Relaxed structures from a DFT study of interstitial H in amorphous In-Zn oxide (In:Zn = 1:2)

They can include metastable forms and reference structures, such as a clean host or a free molecule. Learned potentials proposed many of the starting structures, and made any amorphous part.

A periodic cell (HIn24O84Zn48, charge -1), relaxed in HSE06:
157
Lattice="12.459 0 0 0 12.459 0 0 0 12.459" pbc="T T T"
Zn 1.669 4.013 0.141
In 12.357 6.836 0.145
In 5.358 3.585 0.162
O 8.113 12.091 0.187
Zn 1.691 10.809 0.267
Zn 11.96 1.918 0.383
Zn 8.331 2.16 0.379
Zn 2.919 1.569 0.702
O 10.213 3.003 0.694
Zn 4.781 9.328 0.736
O 7.4 3.891 0.828
O 8.353 6.901 0.833
Zn 8.214 9.034 0.867
In 9.335 4.961 0.988
Zn 11.544 9.493 1.091
O 5.245 11.2 1.119
In 9.932 12.215 1.203
O 11.333 5.516 1.299
O 0.055 11.13 1.25
O 1.319 2.482 1.383
In 6.24 6.706 1.4
O 2.927 9.812 1.433
Zn 6.691 0.076 1.466
O 9.683 10.095 1.583
O 3.906 6.98 1.831
O 6.446 8.743 1.777
O 0.269 8.072 1.889
O 11.441 0.942 2.076
O 8.642 1.345 2.162
O 4.926 3.728 2.318
Zn 2.256 8.169 2.256
O 3.575 0.962 2.48
Zn 6.969 4.005 2.75
In 3.815 11.352 2.685
In 10.325 2.631 2.805
Zn 3.69 5.232 2.762
O 1.714 4.992 3.011
Zn 12.138 5.232 2.984
O 9.177 4.561 3.095
In 0.239 12.004 3.092
O 6.844 5.984 3.24
O 6.293 0.23 3.402
In 1.501 2.856 3.38
Zn 9.136 10.108 3.443
Zn 11.608 8.238 3.651
Zn 6.276 9.06 3.665
In 4.949 2.001 3.768
O 11.971 3.453 3.824
Zn 8.707 6.469 3.784
O 9.761 11.909 3.814
O 2.109 11.378 3.973
O 9.59 8.19 4.073
O 12.02 10.152 4.12
In 8.197 0.873 4.239
O 4.719 10.217 4.184
O 6.979 2.795 4.276
O 2.133 8.166 4.257
O 0.718 1.115 4.471
O 12.046 6.524 4.475
Zn 1.744 6.23 4.559
O 7.566 10.123 4.631
O 3.08 2.747 4.735
O 3.873 5.677 4.675
O 9.711 2.279 4.91
Zn 5.753 5.959 4.905
Zn 3.895 8.499 4.917
Zn 8.529 3.873 5.001
Zn 1.327 9.864 4.963
Zn 2.558 0.521 5.139
O 5.748 7.869 5.163
Zn 10.879 11.306 5.255
In 6.011 11.551 5.36
O 4.627 0.75 5.549
In 11.713 2.098 5.72
H 6.391 4.633 5.71
O 8.862 5.695 5.671
Zn 8.712 8.998 5.792
Zn 3.376 4.303 5.927
In 10.931 5.967 6.149
O 7.635 0.258 6.179
O 1.786 5.636 6.465
O 11.468 0.098 6.619
O 10.085 10.12 6.607
O 11.429 4.007 6.659
O 3.558 8.543 6.911
O 1.089 9.671 6.883
O 2.6 12.292 7.034
In 5.68 8.37 7.225
O 5.399 10.606 7.178
O 0.776 2.208 7.313
Zn 0.883 4.174 7.333
Zn 5.969 4.317 7.329
O 11.912 7.434 7.338
In 1.671 7.614 7.273
O 7.857 8.237 7.309
Zn 3.258 10.473 7.439
Zn 0.748 0.17 7.532
In 4.146 1.345 7.528
O 4.255 3.491 7.506
Zn 11.695 9.432 7.497
Zn 7.672 1.606 7.619
In 8.04 6.2 7.742
O 5.908 6.213 7.847
In 9.768 11.715 7.955
Zn 10.025 3.61 8.057
O 7.828 3.707 8.054
O 9.946 5.597 8.157
O 9.387 1.195 8.415
O 6.027 1.048 8.565
Zn 6.315 11.547 8.613
Zn 11.211 6.761 9.079
O 11.232 10.641 9.125
O 8.134 10.99 9.127
O 1.637 4.207 9.17
Zn 8.051 9.031 9.185
O 1.544 7.687 9.303
O 5.958 8.626 9.28
O 3.268 1.661 9.396
O 0.751 0.352 9.529
In 0.595 2.42 9.526
O 3.143 10.605 9.453
O 10.984 2.987 9.585
O 9.827 8.098 9.552
In 3.697 3.689 9.789
O 7.521 6.227 9.973
Zn 1.774 9.384 9.975
O 3.695 5.758 10.134
In 5.489 6.739 10.123
Zn 2.62 12.428 10.08
Zn 1.641 5.946 10.168
Zn 9.895 1.471 10.307
In 7.812 4.155 10.26
Zn 4.74 9.762 10.28
O 5.779 3.545 10.418
Zn 6.282 1.565 10.47
Zn 11.094 9.287 10.498
O 12.08 6.029 10.613
O 5.758 11.423 10.582
Zn 12.052 11.758 10.645
O 8.173 2.191 10.888
Zn 11.242 4.288 11.047
Zn 7.649 11.025 11.142
O 0.562 10.115 11.224
O 9.456 5.072 11.318
In 9.005 7.193 11.266
O 7.973 9.098 11.405
O 0.305 3.096 11.509
O 4.411 8.327 11.578
O 10.878 0.432 11.68
O 3.381 3.209 12.002
Zn 4.735 12.248 12.029
O 10.889 8.276 12.115
O 2.775 12.367 12.054
O 5.447 5.759 12.247
O 1.772 5.947 12.281
Zn 3.594 6.615 12.308
O 5.787 1.432 12.437

A periodic cell (HIn24O84Zn48, charge -1), relaxed in r2SCAN:
157
Lattice="12.459 0 0 0 12.459 0 0 0 12.459" pbc="T T T"
O 5.886 1.407 0.016
Zn 3.546 6.668 0.01
Zn 1.664 4.012 0.124
In 12.333 6.77 0.129
In 5.369 3.574 0.259
Zn 1.66 10.844 0.279
O 8.031 11.599 0.256
Zn 11.975 1.924 0.361
Zn 8.285 2.218 0.416
Zn 2.906 1.595 0.726
O 10.171 3.005 0.656
Zn 4.769 9.453 0.746
Zn 8.042 9.544 0.738
O 8.329 6.832 0.873
O 7.353 3.861 1.01
In 9.278 4.948 1.016
Zn 11.588 9.433 1.04
In 9.974 12.132 1.075
O 5.231 11.319 1.205
O 0.02 11.108 1.27
O 1.289 2.507 1.367
O 11.286 5.512 1.354
O 2.913 9.861 1.439
Zn 6.738 0.153 1.511
In 6.284 6.816 1.473
O 9.764 10.029 1.545
O 6.449 8.881 1.725
O 3.921 7.049 1.923
O 0.304 8.03 1.858
O 11.434 0.951 1.99
O 8.603 1.111 2.034
Zn 2.252 8.212 2.266
O 4.965 3.752 2.429
O 3.532 1.093 2.55
In 10.348 2.63 2.736
In 3.706 11.469 2.678
Zn 3.728 5.262 2.796
Zn 6.95 4.117 2.984
O 1.76 5.01 3.006
Zn 12.197 5.239 2.988
O 9.059 4.433 3.148
In 0.093 11.985 3.137
O 6.853 6.092 3.332
In 1.516 2.855 3.376
Zn 9.348 9.971 3.413
O 6.397 0.504 3.522
Zn 11.679 8.184 3.635
Zn 6.334 9.318 3.58
O 11.973 3.467 3.792
Zn 8.746 6.408 3.816
O 10.083 11.769 3.776
In 4.917 2.122 3.914
O 2.045 11.399 4.003
O 9.635 8.127 4.122
O 4.749 10.427 4.149
In 8.427 0.512 4.224
O 12.069 10.033 4.16
O 2.17 8.205 4.253
O 0.68 1.114 4.468
O 12.146 6.524 4.484
O 7.707 10.312 4.533
Zn 1.826 6.257 4.57
O 9.754 2.088 4.68
O 3.927 5.679 4.694
O 3.011 2.783 4.831
Zn 3.904 8.716 4.839
O 6.62 3.41 4.936
Zn 5.753 6.188 4.938
O 5.749 8.14 5.024
Zn 1.359 9.865 5.018
Zn 2.492 0.541 5.184
Zn 8.648 3.692 5.22
Zn 11.03 11.171 5.371
In 6.005 11.67 5.404
O 4.583 0.793 5.601
O 8.942 5.634 5.638
In 11.711 2.102 5.711
Zn 8.656 8.991 5.756
Zn 3.391 4.364 5.982
In 10.979 5.989 6.142
O 7.74 0.237 6.225
O 1.853 5.67 6.485
O 11.629 4.066 6.582
O 10.066 10.034 6.624
O 11.425 0.086 6.665
H 9.21 2.865 6.739
Zn 6.037 3.999 6.85
O 6.038 6.005 6.888
O 3.548 8.579 6.852
O 1.064 9.69 6.932
In 5.665 8.349 7.131
O 2.565 12.281 7.057
O 5.38 10.624 7.159
O 0.795 2.164 7.33
Zn 0.989 4.152 7.318
In 1.689 7.622 7.299
O 7.823 8.171 7.265
O 11.922 7.415 7.401
Zn 3.239 10.478 7.439
O 4.278 3.483 7.496
Zn 0.707 0.132 7.569
In 4.092 1.353 7.58
Zn 7.749 1.719 7.61
In 8.006 6.06 7.631
Zn 11.677 9.379 7.559
Zn 10.14 3.559 7.914
In 9.662 11.627 7.941
O 7.543 3.774 8.117
O 9.939 5.512 8.15
O 9.211 0.981 8.633
O 6.037 1.077 8.555
Zn 6.279 11.593 8.573
Zn 11.142 6.695 9.106
Zn 7.965 8.871 9.149
O 11.19 10.592 9.135
O 8.019 10.826 9.067
O 1.686 4.207 9.17
O 5.808 8.519 9.197
O 1.578 7.691 9.341
O 3.215 1.684 9.452
In 0.633 2.41 9.522
O 10.978 2.945 9.515
O 3.1 10.614 9.453
O 0.742 0.319 9.561
O 9.769 8.041 9.568
In 3.765 3.72 9.774
O 7.395 6.247 9.828
Zn 1.733 9.396 9.998
O 3.736 5.787 10.063
Zn 2.614 12.423 10.121
In 7.752 4.173 10.203
Zn 1.676 5.939 10.16
Zn 4.691 9.752 10.224
Zn 9.884 1.477 10.339
In 5.464 6.825 10.407
Zn 6.314 1.573 10.463
Zn 11.062 9.232 10.475
O 5.759 3.523 10.552
O 12.085 5.969 10.598
O 5.681 11.419 10.553
Zn 12.009 11.721 10.622
O 8.17 2.216 10.944
Zn 11.162 4.259 10.981
Zn 7.584 10.987 10.978
O 9.384 5.073 11.297
In 8.939 7.206 11.336
O 7.752 8.978 11.343
O 0.537 10.114 11.26
O 0.267 3.113 11.492
O 4.384 8.373 11.637
O 10.851 0.402 11.669
Zn 4.758 12.287 12.043
O 3.395 3.214 12.06
O 10.879 8.23 12.084
O 2.784 12.384 12.098
O 1.788 5.937 12.266
O 5.404 5.8 12.365

A periodic cell (HIn24O84Zn48, charge -1), relaxed in HSE06:
157
Lattice="12.459 0 0 0 12.459 0 0 0 12.459" pbc="T T T"
O 5.886 1.413 0.005
Zn 3.547 6.662 0.007
Zn 1.659 3.997 0.109
In 12.329 6.768 0.14
In 5.368 3.575 0.252
Zn 1.679 10.852 0.282
O 8.027 11.595 0.255
Zn 11.964 1.918 0.368
Zn 8.266 2.237 0.414
Zn 2.913 1.592 0.734
O 10.16 3.008 0.667
Zn 8.044 9.55 0.745
Zn 4.765 9.429 0.757
O 8.336 6.823 0.874
O 7.339 3.876 1.005
In 9.276 4.946 1.019
Zn 11.598 9.449 1.047
In 9.951 12.145 1.067
O 5.229 11.302 1.204
O 11.282 5.507 1.346
O 0.051 11.113 1.283
O 1.288 2.495 1.372
Zn 6.727 0.149 1.508
In 6.299 6.808 1.46
O 2.919 9.858 1.451
O 9.771 10.056 1.548
O 6.451 8.862 1.73
O 3.908 7.038 1.914
O 0.294 8.027 1.863
O 11.411 0.937 1.993
O 8.596 1.115 2.024
Zn 2.245 8.21 2.272
O 4.959 3.737 2.422
O 3.557 1.068 2.542
In 10.34 2.624 2.733
In 3.711 11.458 2.678
Zn 3.721 5.256 2.796
Zn 6.936 4.125 2.981
O 1.75 4.999 3.02
Zn 12.187 5.242 2.99
O 9.055 4.435 3.135
In 0.094 11.99 3.133
O 6.846 6.101 3.323
In 1.487 2.858 3.374
Zn 9.345 9.987 3.416
O 6.401 0.509 3.513
Zn 11.67 8.192 3.647
Zn 6.323 9.307 3.587
O 11.957 3.463 3.778
Zn 8.74 6.412 3.82
O 10.054 11.784 3.796
In 4.912 2.11 3.898
O 2.045 11.417 3.996
O 9.631 8.138 4.121
In 8.417 0.535 4.216
O 12.055 10.06 4.161
O 4.747 10.431 4.152
O 2.168 8.207 4.26
O 0.652 1.117 4.465
O 12.132 6.524 4.488
O 7.696 10.295 4.534
Zn 1.823 6.255 4.575
O 9.748 2.098 4.671
O 3.923 5.662 4.691
O 2.994 2.758 4.804
O 6.614 3.415 4.927
Zn 5.741 6.189 4.938
Zn 3.899 8.725 4.858
O 5.736 8.136 5.036
Zn 1.348 9.875 5.002
Zn 2.493 0.561 5.173
Zn 8.637 3.704 5.2
Zn 11.008 11.199 5.379
In 6.005 11.672 5.392
O 4.599 0.799 5.591
O 8.954 5.637 5.636
In 11.695 2.099 5.714
Zn 8.658 9.007 5.765
Zn 3.389 4.339 5.964
In 10.982 5.985 6.144
O 7.719 0.242 6.184
O 1.855 5.67 6.492
O 11.609 4.062 6.575
O 10.078 10.039 6.638
O 11.435 0.094 6.679
H 9.2 2.815 6.736
Zn 6.053 4.003 6.868
O 6.052 6.004 6.883
O 3.557 8.584 6.863
O 1.077 9.669 6.917
In 5.67 8.356 7.13
O 2.58 12.304 7.051
O 5.394 10.631 7.152
O 0.762 2.184 7.343
Zn 0.972 4.165 7.325
In 1.705 7.622 7.301
O 7.82 8.166 7.266
O 11.935 7.398 7.398
Zn 3.251 10.493 7.447
O 4.286 3.473 7.478
Zn 11.696 9.362 7.54
Zn 0.727 0.167 7.573
In 4.143 1.348 7.569
Zn 7.797 1.687 7.591
In 8.005 6.065 7.628
Zn 10.106 3.584 7.911
In 9.713 11.591 7.993
O 7.574 3.802 8.126
O 9.933 5.534 8.133
O 6.082 1.076 8.534
O 9.227 0.934 8.646
Zn 6.318 11.592 8.562
Zn 11.14 6.694 9.103
O 11.232 10.575 9.146
O 8.043 10.803 9.071
O 1.681 4.181 9.184
O 5.798 8.501 9.189
Zn 7.964 8.85 9.158
O 1.587 7.685 9.332
O 3.336 1.657 9.453
In 0.561 2.436 9.519
O 10.939 2.968 9.522
O 3.095 10.615 9.454
O 0.755 0.364 9.574
O 9.777 8.037 9.593
In 3.76 3.704 9.772
O 7.385 6.256 9.833
Zn 1.737 9.389 9.999
O 3.742 5.763 10.062
Zn 2.626 12.444 10.116
In 7.739 4.191 10.206
Zn 1.676 5.935 10.165
Zn 4.694 9.748 10.211
Zn 9.864 1.486 10.348
Zn 6.307 1.596 10.444
In 5.452 6.818 10.401
Zn 11.078 9.22 10.49
O 5.685 11.413 10.538
O 5.755 3.54 10.551
O 12.078 5.976 10.608
Zn 12.038 11.73 10.625
O 8.161 2.241 10.938
Zn 11.145 4.276 10.996
Zn 7.571 10.963 10.98
O 9.363 5.083 11.306
In 8.944 7.207 11.348
O 0.55 10.117 11.265
O 7.762 8.967 11.355
O 0.244 3.111 11.495
O 4.384 8.368 11.627
O 10.844 0.391 11.666
Zn 4.776 12.275 12.043
O 3.399 3.215 12.066
O 10.888 8.228 12.101
O 2.802 12.386 12.093
O 1.777 5.937 12.268
O 5.409 5.806 12.365

A periodic cell (HIn24O84Zn48, charge -1), relaxed in r2SCAN:
157
Lattice="12.459 0 0 0 12.459 0 0 0 12.459" pbc="T T T"
O 5.928 1.389 0.02
Zn 3.58 6.712 0.031
Zn 1.714 4.025 0.078
In 5.373 3.574 0.18
O 8.044 11.586 0.307
Zn 11.972 2.01 0.398
Zn 8.242 2.138 0.392
Zn 1.609 10.828 0.353
O 10.106 2.902 0.648
O 11.478 5.231 0.708
Zn 2.865 1.618 0.78
Zn 4.797 9.479 0.775
Zn 8.092 9.532 0.759
O 7.341 3.832 0.879
In 9.314 4.868 0.942
O 8.37 6.768 0.853
In 10.024 12.115 1.034
Zn 11.627 9.31 1.264
O 5.225 11.329 1.257
O 1.313 2.624 1.423
In 6.311 6.823 1.444
O 12.413 11.079 1.353
O 2.921 9.873 1.469
Zn 6.74 0.127 1.579
O 0.503 7.935 1.566
O 9.797 10.021 1.6
O 6.491 8.884 1.745
O 3.982 7.03 1.941
O 11.443 0.988 1.981
H 10.426 7.128 2.006
O 8.644 1.043 2.102
Zn 2.285 8.168 2.227
O 4.939 3.751 2.37
O 3.509 1.076 2.571
Zn 12.162 5.356 2.551
In 3.632 11.474 2.702
In 10.278 2.573 2.791
Zn 3.724 5.248 2.774
O 10.624 6.671 2.839
Zn 6.903 4.109 2.864
O 8.931 4.25 3.043
O 1.671 5.184 3.013
In 12.449 12.034 3.192
O 6.86 6.074 3.295
In 1.337 3.02 3.438
O 6.378 0.573 3.534
Zn 9.38 10.053 3.462
O 11.826 3.734 3.609
Zn 6.363 9.376 3.593
Zn 8.758 6.447 3.783
In 4.872 2.152 3.888
O 10.214 11.822 3.893
O 1.901 11.433 4.027
O 4.705 10.444 4.148
O 2.182 8.194 4.223
O 11.935 9.75 4.201
In 8.41 0.458 4.274
Zn 11.226 7.94 4.345
O 9.23 8.325 4.324
O 0.541 1.24 4.476
O 7.647 10.565 4.492
Zn 2.004 6.277 4.587
O 3.959 5.627 4.696
O 2.913 2.819 4.803
Zn 3.91 8.748 4.818
O 9.658 2.127 4.879
O 6.544 3.404 4.898
Zn 5.787 6.212 4.915
Zn 8.547 3.756 5.031
O 5.77 8.175 5.033
Zn 1.274 9.799 4.965
Zn 2.394 0.641 5.162
Zn 11.095 11.002 5.446
In 5.925 11.725 5.399
O 4.525 0.841 5.567
O 8.845 5.579 5.581
In 11.589 1.952 5.889
Zn 8.458 9.223 5.856
Zn 3.396 4.33 6.021
In 11.013 5.963 6.044
O 7.684 0.231 6.259
O 1.778 5.641 6.44
O 11.426 3.949 6.612
O 10.006 10.052 6.737
O 11.49 12.41 6.709
Zn 6.138 3.981 6.794
O 3.514 8.575 6.804
O 6.063 5.975 6.87
O 1.058 9.755 6.923
O 2.564 12.304 7.009
In 5.595 8.368 7.159
O 5.328 10.641 7.156
Zn 0.882 4.123 7.269
In 1.672 7.637 7.319
O 7.728 8.282 7.334
O 0.745 2.135 7.35
Zn 3.146 10.474 7.429
O 4.38 3.443 7.46
In 8.031 6.183 7.545
O 12.009 7.475 7.502
Zn 0.753 0.061 7.626
In 4.101 1.316 7.568
Zn 7.701 1.608 7.642
Zn 11.666 9.389 7.644
O 7.882 3.628 7.937
O 9.95 5.634 8.031
In 9.702 11.684 8.013
Zn 10.058 3.67 8.065
O 9.447 1.195 8.409
O 6.028 1.031 8.577
Zn 6.215 11.533 8.61
O 1.717 4.174 9.074
Zn 11.116 6.748 9.081
O 8.028 10.943 9.134
O 5.773 8.552 9.227
Zn 7.942 8.953 9.204
O 11.176 10.609 9.208
O 3.239 1.654 9.431
O 1.871 7.727 9.351
O 3.069 10.644 9.447
In 0.627 2.418 9.519
O 0.755 0.321 9.585
O 10.996 3.053 9.61
O 9.734 8.076 9.573
In 3.803 3.677 9.7
O 7.389 6.186 9.729
O 3.837 5.728 9.86
Zn 1.806 5.918 10.033
Zn 1.704 9.408 10.037
In 7.796 4.12 10.127
Zn 2.62 12.437 10.181
Zn 9.932 1.526 10.293
Zn 4.612 9.743 10.256
O 12.199 5.991 10.424
In 5.478 6.808 10.369
Zn 6.303 1.518 10.478
O 5.809 3.485 10.461
Zn 10.96 9.285 10.566
O 5.637 11.408 10.598
Zn 12.044 11.726 10.669
O 8.178 2.134 10.876
Zn 7.526 11.003 11.045
Zn 11.283 4.341 11.135
O 9.378 5.053 11.213
In 8.928 7.168 11.308
O 0.541 10.119 11.305
O 7.757 8.973 11.36
O 0.362 3.045 11.489
O 10.828 0.395 11.634
O 4.414 8.377 11.678
O 3.425 3.161 12.015
O 1.917 5.902 12.115
O 10.83 8.219 12.123
Zn 4.731 12.301 12.108
O 2.754 12.389 12.157
O 5.418 5.811 12.321
In 0.016 6.859 12.322

A periodic cell (HIn24O84Zn48, charge -1), relaxed in HSE06:
157
Lattice="12.459 0 0 0 12.459 0 0 0 12.459" pbc="T T T"
O 5.925 1.393 0.01
Zn 3.587 6.696 0.01
Zn 1.711 4.002 0.062
In 5.369 3.578 0.173
O 8.036 11.584 0.299
Zn 11.962 2.008 0.409
Zn 8.214 2.148 0.388
Zn 1.628 10.83 0.355
O 10.089 2.897 0.647
O 11.447 5.23 0.734
Zn 2.876 1.61 0.783
Zn 4.795 9.453 0.782
Zn 8.09 9.54 0.77
O 7.32 3.837 0.885
In 9.292 4.854 0.942
O 8.373 6.755 0.861
In 9.998 12.129 1.021
Zn 11.639 9.329 1.247
O 5.225 11.311 1.257
O 1.311 2.601 1.421
In 6.32 6.817 1.437
O 12.448 11.083 1.366
O 0.509 7.945 1.55
O 2.933 9.868 1.476
Zn 6.728 0.12 1.578
O 9.802 10.054 1.597
O 6.492 8.867 1.754
O 3.975 7.013 1.921
O 11.418 0.97 1.979
H 10.442 7.102 2.014
O 8.633 1.041 2.095
Zn 2.287 8.162 2.227
O 4.927 3.736 2.362
O 3.527 1.051 2.566
Zn 12.131 5.331 2.585
In 3.639 11.461 2.7
In 10.262 2.558 2.781
Zn 3.715 5.24 2.772
Zn 6.889 4.114 2.868
O 10.634 6.682 2.861
O 8.932 4.237 3.026
O 1.652 5.164 3.029
In 12.443 12.033 3.188
O 6.86 6.078 3.286
In 1.33 3.005 3.426
O 6.378 0.577 3.528
Zn 9.385 10.077 3.461
O 11.821 3.686 3.603
Zn 6.362 9.375 3.603
Zn 8.758 6.466 3.788
In 4.869 2.14 3.874
O 10.197 11.845 3.908
O 1.903 11.44 4.013
O 2.186 8.191 4.224
O 11.923 9.794 4.214
O 4.705 10.448 4.151
In 8.401 0.474 4.271
O 9.229 8.349 4.319
Zn 11.221 7.97 4.354
O 0.532 1.231 4.472
O 7.64 10.569 4.495
Zn 2.007 6.272 4.59
O 3.959 5.62 4.685
O 2.907 2.809 4.775
Zn 3.908 8.755 4.834
O 9.659 2.131 4.87
O 6.542 3.4 4.881
Zn 5.781 6.218 4.912
Zn 1.269 9.801 4.946
Zn 8.547 3.765 5.007
O 5.765 8.176 5.043
Zn 2.402 0.634 5.148
In 5.924 11.734 5.389
Zn 11.077 11.051 5.461
O 4.528 0.844 5.558
O 8.847 5.583 5.575
In 11.59 1.97 5.869
Zn 8.472 9.243 5.86
Zn 3.403 4.315 5.999
In 11.009 5.976 6.044
O 7.654 0.26 6.222
O 1.798 5.647 6.45
O 11.415 3.96 6.604
O 10.024 10.062 6.75
O 11.496 12.444 6.723
Zn 6.152 3.976 6.787
O 3.525 8.578 6.816
O 6.079 5.959 6.857
O 1.081 9.736 6.909
O 2.571 12.328 7.01
O 5.343 10.652 7.148
In 5.604 8.406 7.154
Zn 0.873 4.148 7.276
In 1.69 7.636 7.328
O 7.728 8.284 7.326
O 0.718 2.168 7.357
O 4.386 3.436 7.445
Zn 3.127 10.483 7.436
In 8.025 6.195 7.528
O 12.035 7.469 7.52
Zn 0.764 0.122 7.628
In 4.135 1.314 7.557
Zn 7.73 1.583 7.647
Zn 11.695 9.38 7.625
O 7.9 3.613 7.944
O 9.939 5.666 8.013
Zn 10.046 3.708 8.055
In 9.745 11.646 8.068
O 9.438 1.129 8.447
O 6.048 1.024 8.568
Zn 6.246 11.533 8.605
O 1.709 4.161 9.092
Zn 11.116 6.748 9.082
O 8.044 10.91 9.137
O 5.77 8.531 9.216
Zn 7.947 8.922 9.21
O 11.219 10.59 9.216
O 3.326 1.641 9.428
O 1.87 7.719 9.352
In 0.563 2.45 9.518
O 3.064 10.644 9.45
O 0.762 0.371 9.595
O 10.959 3.069 9.607
O 9.742 8.072 9.605
In 3.798 3.67 9.689
O 7.379 6.184 9.708
O 3.836 5.71 9.89
Zn 1.715 9.401 10.045
In 7.781 4.135 10.118
Zn 1.796 5.915 10.052
Zn 4.617 9.733 10.242
Zn 2.627 12.458 10.173
Zn 9.908 1.534 10.309
O 12.181 5.997 10.449
In 5.477 6.795 10.357
Zn 6.291 1.543 10.464
O 5.801 3.504 10.46
Zn 10.992 9.267 10.577
O 5.64 11.392 10.587
Zn 12.068 11.738 10.665
O 8.162 2.167 10.872
Zn 7.515 10.969 11.044
Zn 11.254 4.351 11.149
O 9.348 5.063 11.221
In 8.947 7.174 11.336
O 0.547 10.122 11.306
O 7.761 8.953 11.377
O 0.33 3.05 11.49
O 10.815 0.376 11.629
O 4.415 8.37 11.665
O 3.431 3.158 12.021
O 1.905 5.892 12.128
O 10.837 8.209 12.139
Zn 4.751 12.283 12.107
O 2.773 12.386 12.149
O 5.438 5.817 12.316
In 0.005 6.834 12.354
